Relaxed surfaces of GdAg3Ir3NaS8O32 (C2)

Miller indices refer to the conventional cell with roughly a = 16.1 Å, b = 10.4 Å, c = 7.3 Å, beta = 94.3°. A slab's termination, or an adsorbate's site, needn't be the most stable one. Unless it was free, the lattice is the bulk crystal's, which may come from another functional.

A (100) slab (6 Ag, 2 Gd, 6 Ir, 2 Na, 64 O and 16 S atoms, net moment 14 μB), relaxed in r2SCAN with the first 40 atoms held:
96
Lattice="7.2964 0 0 0 10.3786 0 0 0 31.4362" pbc="T T F"
O 5.284 9.227 11.941
O 5.509 3.799 12.055
S 5.457 7.885 12.726
S 5.458 2.546 12.765
O 6.777 2.092 13.26
O 6.772 8.055 13.324
O 3.558 0.013 13.747
O 4.361 2.537 13.741
O 4.305 7.762 13.656
O 3.363 5.108 13.839
O 1.1 0.006 13.93
O 0.916 5.1 14.28
S 2.373 10.374 14.63
S 2.278 5.139 14.776
O 2.441 1.193 15.536
O 2.434 9.137 15.48
O 2.392 6.416 15.627
Ag 0.32 2.567 15.747
O 2.423 3.939 15.729
Ag 0.311 7.756 15.689
Ir 3.958 7.764 15.674
O 5.505 9.128 15.707
O 5.536 1.227 15.81
Ir 3.97 2.574 15.762
O 5.487 6.382 15.901
O 5.494 3.947 15.956
S 5.65 10.328 16.661
S 5.555 5.185 16.806
O 7.012 10.289 17.156
O 6.829 5.196 17.507
O 4.566 10.297 17.598
O 4.37 5.203 17.69
O 3.567 7.726 17.695
O 3.623 2.573 17.78
O 1.156 2.866 18.112
O 1.151 7.281 18.176
S 2.471 2.696 18.71
S 2.47 7.735 18.671
O 2.419 8.989 19.382
O 2.644 4.038 19.495
O 5.583 4.228 7.567
O 5.098 1.216 7.839
O 5.84 6.665 7.799
O 4.82 9.239 7.966
Ag 7.086 2.468 8.168
S 5.759 5.283 8.528
Ir 4.284 7.482 8.631
S 5.022 0.139 8.793
O 2.163 2.464 9.212
O 4.42 5.603 9.288
O 2.576 8.232 9.342
O 6.851 5.112 9.444
O 6.242 10.364 9.583
O 3.819 0.258 9.672
O 0.378 8.289 10.363
O 0.181 2.239 10.562
S 1.652 2.512 10.56
S 1.775 7.991 10.608
O 2.052 6.682 11.152
O 2.002 3.701 11.312
O 2.061 1.269 11.434
Na 3.735 5.18 11.588
O 2.172 9.08 11.616
Ir 3.673 0.071 11.681
Gd 7.279 0.14 11.728
O 5.137 1.451 11.721
O 5.386 6.801 11.768
Ag 0.142 5.285 11.968
Ag 0.49 0.096 19.468
O 2.542 1.612 19.668
Gd 0.649 5.329 19.708
O 2.791 6.641 19.715
O 5.756 3.891 19.821
Ir 4.255 5.26 19.755
Na 4.193 10.369 19.848
O 5.867 6.458 20.002
O 5.926 8.89 20.124
O 5.876 1.493 20.285
S 6.153 2.802 20.828
O 0.45 7.429 20.874
S 6.276 7.701 20.876
O 0.254 3.1 21.073
O 4.109 5.448 21.764
O 1.686 5.175 21.853
O 1.077 10.301 21.992
O 3.508 0.414 22.148
O 5.352 3.043 22.094
O 5.765 7.654 22.224
S 2.907 5.329 22.643
Ir 3.644 2.292 22.805
S 2.169 0.094 22.908
Ag 0.842 7.658 23.268
O 3.108 4.049 23.47
O 2.088 1.476 23.637
O 2.83 6.405 23.598
O 2.345 9.417 23.869

A (11-1) slab (6 Ag, 2 Gd, 6 Ir, 2 Na, 64 O and 16 S atoms, net moment 14 μB), relaxed in r2SCAN with the first 43 atoms held:
96
Lattice="9.5557 0 0 3.4372 11.1138 0 0 0 27.0042" pbc="T T F"
O 9.019 8.916 11.336
O 4.009 9.032 11.305
O 7.656 3.675 11.39
O 2.642 3.756 11.676
O 8.297 6.659 11.823
S 8.928 3.238 11.91
O 3.434 6.705 11.851
S 4.056 3.266 12.039
Gd 9.446 0.128 12.069
Na 6.455 5.605 12.139
Ir 1.767 5.561 12.174
Ag 8.206 11.085 12.208
S 8.992 7.783 12.378
S 4.07 7.925 12.41
O 9.677 4.362 12.484
O 4.785 4.351 12.627
O 10.452 7.371 12.643
O 5.469 7.638 12.65
O 3.899 2.155 13.092
O 8.645 2.244 13.07
O 6.009 10.704 13.394
O 3.39 8.573 13.521
O 8.509 8.375 13.61
O 11.066 10.781 13.688
O 2.226 5.527 14.195
O 0.678 0.62 14.321
O 1.443 3.261 14.498
O 6.847 5.674 14.498
O 5.551 0.512 14.558
S 2.076 0.022 14.692
O 6.197 3.383 14.792
S 6.964 0.127 14.896
Ag 6.163 7.927 14.939
Ir 9.284 2.299 15.001
Ag 11.073 7.812 15.035
Ir 4.51 2.233 15.061
S 2.114 4.392 15.173
O 2.845 1.087 15.385
O 8.431 4.097 15.422
S 6.937 4.519 15.356
O 7.616 1.28 15.552
O 3.501 3.96 15.555
O 5.282 10.059 15.632
O 7.063 7.944 7.771
O 11.349 6.194 7.911
O 6.42 5.613 8.338
S 6.247 7.019 8.613
O 4.746 7.273 8.572
O 2.87 1.07 8.712
O 5.214 10.045 8.681
O 7.223 1.139 8.847
O 9.905 9.979 9.05
O 9.388 6.954 9.136
S 10.849 6.638 9.171
Ag 6.417 3.32 9.318
Ir 3.711 8.85 9.288
Ag 2.056 3.131 9.427
Ir 8.277 8.628 9.508
S 5.985 11.027 9.525
S 10.742 11.041 9.637
O 12.236 10.594 9.655
O 11.555 7.812 9.769
O 6.714 7.421 10.002
O 7.231 10.336 10.017
O 10.998 5.468 10.162
O 1.786 0.292 10.725
O 4.596 2.649 10.833
O 9.664 2.371 10.967
O 7.111 0.192 11.089
O 10.31 10.112 15.843
O 10.987 4.87 16.376
O 3.951 7.433 16.509
O 9.236 7.092 16.711
O 6.692 4.84 16.781
O 5.309 2.113 16.929
O 10.057 2.229 16.891
O 7.221 8.353 17.274
O 11.642 8.57 17.469
Gd 8.96 4.827 17.584
O 8.749 0.392 17.787
S 3.388 7.746 17.82
S 8.442 7.768 17.785
Na 5.703 10.092 17.985
O 3.862 0.498 18.074
Ir 10.647 10.177 18.098
S 4.94 1.435 18.227
S 9.414 1.667 18.176
Ag 4.016 4.555 18.45
O 2.913 6.51 18.498
O 9.232 8.808 18.547
O 8.461 2.751 18.571
O 6.207 0.693 18.706
O 4.217 8.564 18.679
O 8.194 6.652 18.762
O 0.906 1.453 19.124
O 4.714 2.515 19.191

A (201) slab (6 Ag, 2 Gd, 6 Ir, 2 Na, 64 O and 16 S atoms, net moment 18 μB), relaxed in r2SCAN with the first 33 atoms held:
96
Lattice="10.3786 0 0 -5.1893 11.2623 0 0 0 25.5037" pbc="T T F"
S 7.683 5.547 10.859
S 2.644 5.575 10.885
Na -0.075 3.558 11.434
Ir 5.132 3.558 11.434
Ag -2.567 9.165 11.417
Ag 2.623 9.213 11.451
S 2.644 1.541 11.983
S 7.683 1.569 12.009
O 7.806 5.396 12.331
O 6.34 2.248 12.439
O 2.653 5.496 12.351
O 7.513 0.218 12.523
O 1.39 2.009 12.519
O 3.759 2.495 12.494
O 3.098 0.26 12.571
O 8.758 2.315 12.631
O 5.176 4.935 12.926
O 6.44 7.698 12.923
O 5.279 9.788 12.872
O 3.962 7.793 12.973
O 0.082 4.862 13.129
O -1.193 7.822 13.072
O 1.242 7.867 13.106
O -0.006 9.908 13.25
S 5.24 8.477 13.492
S 0.004 8.514 13.661
Ag -0.169 0.99 14.025
Gd 4.987 0.99 14.025
Ir -2.574 6.586 13.998
Ir 2.615 6.656 14.052
S 5.193 4.728 14.389
S 0.051 4.765 14.559
O 5.183 3.334 14.801
O 5.143 10.056 7.09
O 0.016 9.976 7.337
O 1.203 1.566 7.66
O 9.149 1.597 7.709
O 0.013 3.658 7.78
O 3.969 1.79 7.853
O 6.389 1.811 7.883
O 5.157 3.883 8.12
S 0.008 2.297 8.293
Ir 2.576 0.4 8.535
S 5.166 2.438 8.454
Ag 0.012 6.061 8.534
S 5.163 9.752 8.479
Ir 7.779 0.433 8.588
O 5.158 8.269 8.749
S 0.002 9.756 8.75
Gd 5.155 6.087 9.23
O 0.013 8.362 9.21
O -3.979 10.27 9.205
O 3.958 10.293 9.243
O -1.241 10.406 9.41
O 1.211 10.44 9.44
O 0.04 2.154 9.724
O 5.152 2.208 9.926
O -1.478 5.173 10.188
O 1.39 5.181 10.301
O 3.177 6.853 10.309
O 3.733 4.6 10.365
O 6.572 4.577 10.376
O 7.122 6.839 10.354
O 2.658 1.554 10.541
O 7.767 1.663 10.558
O 6.43 5.372 14.936
O 5.259 8.45 14.922
O 3.997 5.421 14.979
O -1.208 5.465 15.071
O 1.272 5.503 15.102
O 0.061 8.22 15.106
O 0.063 3.446 15.184
O 7.165 1.736 15.273
O -2.59 7.826 15.556
O 2.627 7.913 15.631
O -1.661 10.583 15.579
O 1.044 10.894 15.573
O 3.515 11.143 15.617
S 7.466 0.513 16.084
O 3.694 1.643 16.059
Ag 7.878 3.796 16.312
Ir -0.174 9.578 16.564
S 3.262 0.373 16.699
Ag 2.535 4.295 16.75
Na 5.102 9.69 16.897
O 1.904 0.39 17.14
S -2.57 7.57 17.057
S 2.457 7.765 17.143
O -2.505 6.172 17.402
O 7.389 0.719 17.495
O 2.016 6.432 17.524
O -1.256 8.253 17.533
O 1.401 8.808 17.542
O -3.642 8.322 17.654
O -0.926 11.155 17.733
O 3.669 8.195 17.788

A (111) slab (6 Ag, 2 Gd, 6 Ir, 2 Na, 64 O and 16 S atoms, net moment 14 μB), relaxed in r2SCAN with the first 43 atoms held:
96
Lattice="9.5557 0 0 -4.4019 11.5927 0 0 0 27.0551" pbc="T T F"
S 3.045 9.435 11.442
O 3.41 3.249 11.523
S -1.843 9.253 11.582
O 8.345 2.977 11.722
Gd 5.526 6.654 11.944
Na 3.018 0.94 12.011
Ir 7.885 0.983 12.048
O 7.556 5.235 11.985
O 3.244 5.65 11.956
Ag 0.849 6.818 12.074
O 3.709 8.329 12.11
O -1.348 8.053 12.239
O 3.001 10.601 12.389
S 3.499 4.3 12.507
O -2.075 10.371 12.474
S -1.323 4.142 12.664
O 4.994 4.44 12.91
O 0.064 4.595 13.021
O 6.24 1.502 13.172
O 1.348 1.644 13.158
O 2.76 3.947 13.725
O 8.76 0.814 13.913
O 7.562 3.679 13.897
O 4.218 0.547 14.043
S 0.618 1.258 14.33
O 6.208 6.296 14.255
O 5.589 8.558 14.312
S 5.49 1.136 14.381
O 1.662 6.347 14.364
O 1.152 8.681 14.491
Ag -1.193 10.068 14.696
Ir 5.846 4.345 14.755
Ir 1.073 4.416 14.809
Ag 3.716 10.183 14.791
S 6.269 7.579 15.148
O 1.144 0.202 15.173
O 0.462 2.493 15.236
O 5.207 2.455 15.153
S 1.636 7.573 15.293
O 6.239 0.38 15.41
O -1.888 7.867 15.388
O 4.178 5.069 15.659
O 3.095 7.908 15.652
O 0.681 6.234 7.366
O 5.533 5.968 7.542
O 2.057 8.012 8.425
O -2.806 7.899 8.497
S 1.352 6.627 8.559
S 5.972 6.602 8.731
O -0.251 1.783 8.949
O -3.823 11.081 8.855
O 1.182 10.994 8.959
O 5.023 1.752 9.056
O 2.265 5.647 9.131
Ag 2.315 3.394 9.288
Ag 7.188 3.296 9.354
Ir 0.635 9.064 9.439
Ir 5.339 9.162 9.384
O 4.812 7.205 9.618
S 0.527 0.792 9.657
O 6.633 5.706 9.709
O 0.318 7.068 9.667
S 5.516 0.641 9.848
O 1.922 1.228 9.852
O 6.968 1.048 10.21
O 3.619 9.893 10.163
O -1.133 9.7 10.37
O -0.008 0.422 11.022
O 4.832 0.304 11.068
O -3.274 8.74 11.078
O 1.604 9.014 11.202
O -0.594 4.975 15.848
O 5.639 7.237 16.447
O 6.824 3.933 16.522
O 0.937 7.286 16.513
O 2.101 4.248 16.591
O 3.801 0.286 16.827
S 3.51 4.66 16.925
S -1.381 4.511 17.043
O 4.279 9.835 17.246
Gd 5.581 1.583 17.403
Ir 3.917 7.856 17.419
Ag 0.958 1.918 17.57
O 4.156 3.541 17.606
Na -0.909 7.852 17.695
O -0.794 3.39 17.766
O 3.473 5.84 17.828
O -1.662 5.667 17.859
O 2.53 11.376 18
S -1.019 11.454 18.234
O -0.836 10.026 18.393
S 3.354 10.247 18.442
O 2.008 0.267 18.511
O 2.545 8.931 18.51
O 4.352 0.668 19.068
O 4.093 10.501 19.63
